Relaxed structures: F-43m CdTe(110) on P-4m2 InGaAs2(112) [zincblende (110)]

3 cells of CdTe(110) on 2 of InGaAs2(112), with [1-1-2] along [11-1]; the film is strained by +4.1% and +3.3% in the plane and −3.0% along its normal. The learned potential PET-MAD placed the film on the substrate, for up to three pairs of terminations. DFT then relaxed up to 6 Å on each side of the interface, with the rest of the substrate held and the rest of the film rigid, and the same atoms of each slab alone.

The interface (44 As, 30 Cd, 22 Ga, 22 In and 30 Te atoms), relaxed in r2SCAN+rVV10:
148
Lattice="0 8.3214 0 -11.6777 0 0 0 0 57.6" pbc="T T F"
As -7.367 1.678 7.014
As -1.529 1.678 7.014
As -7.596 6.077 7.175
As -1.758 6.077 7.175
In -6.252 3.92 7.753
In -0.413 3.92 7.753
Ga -6.257 8.002 7.819
Ga -0.419 8.002 7.819
In -8.735 1.801 9.288
In -2.896 1.801 9.288
Ga -8.751 5.968 9.365
Ga -2.912 5.968 9.365
As -10.212 7.96 9.354
As -4.373 7.96 9.354
As -10.202 3.971 9.523
As -4.363 3.971 9.523
As -7.308 5.916 11.406
As -1.469 5.916 11.406
As -7.345 1.921 11.547
As -1.506 1.921 11.547
Ga -5.856 3.903 11.519
Ga -0.017 3.903 11.519
In -5.857 8.094 11.524
In -0.018 8.094 11.524
As -10.218 3.852 13.494
As -4.379 3.852 13.494
Ga -8.758 1.857 13.578
Ga -2.919 1.857 13.578
In -8.758 6.018 13.578
In -2.919 6.018 13.578
As -10.218 8.183 13.662
As -4.379 8.183 13.662
As -7.299 1.804 15.575
As -1.46 1.804 15.575
In -5.839 3.969 15.658
In 0 3.969 15.658
As -7.299 6.135 15.742
As -1.46 6.135 15.742
Ga -5.839 8.13 15.658
Ga 0 8.13 15.658
In -8.758 1.921 17.738
In -2.919 1.921 17.738
Ga -8.758 6.082 17.738
Ga -2.919 6.082 17.738
As -10.218 8.077 17.655
As -4.379 8.077 17.655
As -10.218 4.086 17.822
As -4.379 4.086 17.822
As -7.299 6.028 19.735
As -1.46 6.028 19.735
Ga -5.839 4.033 19.819
Ga 0 4.033 19.819
In -5.839 8.194 19.819
In 0 8.194 19.819
As -7.299 2.038 19.902
As -1.46 2.038 19.902
As -10.218 3.98 21.815
As -4.379 3.98 21.815
Ga -8.758 1.985 21.899
Ga -2.919 1.985 21.899
In -8.758 6.145 21.899
In -2.919 6.145 21.899
As -10.218 8.311 21.983
As -4.379 8.311 21.983
As -7.289 1.901 23.915
In -0.053 4.058 23.928
As -1.551 1.927 23.956
In -5.805 4.056 24.018
As -7.249 6.246 24.015
Ga -5.819 8.243 23.953
Ga -0.05 8.289 23.966
As -1.467 6.256 24.073
Ga -8.843 6.28 25.877
As -10.272 8.254 25.941
As -10.153 4.209 25.961
As -4.348 8.117 25.98
In -8.703 2.055 26.125
Ga -2.84 6.11 26.133
In -2.989 2.009 26.197
As -4.405 4.205 26.26
In -6.3 0.001 27.647
Ga -6.134 4.278 28.044
As -7.721 6.143 28.033
As -1.177 2.016 28.112
Ga -11.382 4.089 28.073
As -1.418 5.909 28.143
In -11.562 8.013 28.225
As -7.426 2.221 28.456
Cd -9.972 3.19 30.025
Cd -2.64 5.197 30.333
Te -5.46 5.08 30.546
Cd -7.381 7.332 30.51
Te -10.007 0.093 30.582
Te -1.754 2.499 30.619
Te -5.901 0.799 32.374
Cd -3.045 0.854 32.575
Cd -6.666 3.526 32.614
Cd -10.713 6.513 32.571
Te -1.859 6.59 32.644
Te -9.498 3.928 32.688
Cd -10.666 2.307 34.776
Te -1.871 2.37 34.775
Te -5.764 5.144 34.775
Cd -2.881 5.081 34.776
Te -9.656 7.917 34.775
Cd -6.774 7.854 34.776
Cd -2.881 0.92 37.014
Te -5.764 0.983 37.014
Cd -6.774 3.694 37.014
Te -9.656 3.757 37.014
Cd -10.666 6.468 37.014
Te -1.871 6.531 37.014
Cd -10.666 2.307 39.253
Te -1.871 2.37 39.252
Te -5.764 5.144 39.252
Cd -2.881 5.081 39.253
Te -9.656 7.917 39.252
Cd -6.774 7.854 39.253
Cd -2.881 0.92 41.491
Te -5.764 0.983 41.491
Cd -6.774 3.694 41.491
Te -9.656 3.757 41.491
Cd -10.666 6.468 41.491
Te -1.871 6.531 41.491
Cd -10.666 2.307 43.73
Te -1.871 2.37 43.73
Te -5.764 5.144 43.73
Cd -2.881 5.081 43.73
Te -9.656 7.917 43.73
Cd -6.774 7.854 43.73
Cd -2.881 0.92 45.968
Te -5.764 0.983 45.968
Cd -6.774 3.694 45.968
Te -9.656 3.757 45.968
Cd -10.666 6.468 45.968
Te -1.871 6.531 45.968
Te -1.861 2.398 48.198
Te -5.753 5.172 48.198
Te -9.646 7.945 48.198
Cd -10.661 2.33 48.269
Cd -2.876 5.104 48.269
Cd -6.769 7.877 48.269
Cd -3.172 0.52 49.817
Cd -7.064 3.294 49.817
Cd -10.957 6.068 49.817
Te -5.845 0.886 50.573
Te -9.737 3.66 50.573
Te -1.952 6.434 50.573

The strained slab of F-43m CdTe(110) alone (30 Cd and 30 Te atoms), relaxed in r2SCAN+rVV10:
60
Lattice="0 8.3214 0 -11.6777 0 0 0 0 33.6" pbc="T T F"
Te -1.952 2.293 6.603
Te -5.845 5.068 6.606
Te -9.735 7.841 6.602
Cd -10.959 1.924 7.361
Cd -3.174 4.698 7.362
Cd -7.062 7.476 7.357
Cd -2.882 0.962 8.903
Cd -6.775 3.735 8.903
Cd -10.666 6.509 8.902
Te -5.762 1.032 8.98
Te -9.655 3.806 8.978
Te -1.869 6.581 8.981
Cd -10.681 2.328 11.2
Te -1.885 2.391 11.2
Cd -2.896 5.102 11.2
Te -5.778 5.165 11.2
Te -9.67 7.939 11.2
Cd -6.788 7.876 11.2
Cd -2.896 0.941 13.439
Te -5.778 1.004 13.438
Cd -6.788 3.715 13.439
Te -9.67 3.778 13.438
Cd -10.681 6.489 13.439
Te -1.885 6.552 13.438
Cd -10.681 2.328 15.677
Te -1.885 2.391 15.677
Cd -2.896 5.102 15.677
Te -5.778 5.165 15.677
Te -9.67 7.939 15.677
Cd -6.788 7.876 15.677
Cd -2.896 0.941 17.916
Te -5.778 1.004 17.915
Cd -6.788 3.715 17.916
Te -9.67 3.778 17.915
Cd -10.681 6.489 17.916
Te -1.885 6.552 17.915
Cd -10.681 2.328 20.154
Te -1.885 2.391 20.154
Cd -2.896 5.102 20.154
Te -5.778 5.165 20.154
Te -9.67 7.939 20.154
Cd -6.788 7.876 20.154
Cd -2.896 0.941 22.393
Te -5.778 1.004 22.392
Cd -6.788 3.715 22.393
Te -9.67 3.778 22.392
Cd -10.681 6.489 22.393
Te -1.885 6.552 22.392
Te -1.875 2.419 24.622
Te -5.767 5.193 24.622
Te -9.66 7.967 24.622
Cd -10.675 2.351 24.693
Cd -2.89 5.125 24.693
Cd -6.783 7.899 24.693
Cd -3.186 0.542 26.242
Cd -7.078 3.316 26.242
Cd -10.971 6.09 26.242
Te -5.859 0.907 26.998
Te -9.752 3.681 26.998
Te -1.966 6.455 26.998
